Relaxed crystal structures

SrPt4Si4 (I422), relaxed in r2SCAN:
{"group": "I422", "cell": {"a": 8.38, "c": 4.651}, "sites": [["Sr", "2a", 0, 0, 0], ["Pt", "8j", 0.1744, 0.6744, 0.25], ["Si", "8j", 0.385, 0.885, 0.25]]}

Ca3Pt2Si2 (Pbcm), relaxed in r2SCAN:
{"group": "Pbcm", "cell": {"a": 5.674, "b": 8.005, "c": 13.182}, "sites": [["Ca", "4d", 0.142, 0.2389, 0.25], ["Ca", "8e", 0.3706, 0.6169, 0.6053], ["Pt", "8e", 0.1305, 0.5236, 0.0889], ["Si", "4c", 0.094, 0.25, 0], ["Si", "4d", 0.3363, 0.5884, 0.25]]}
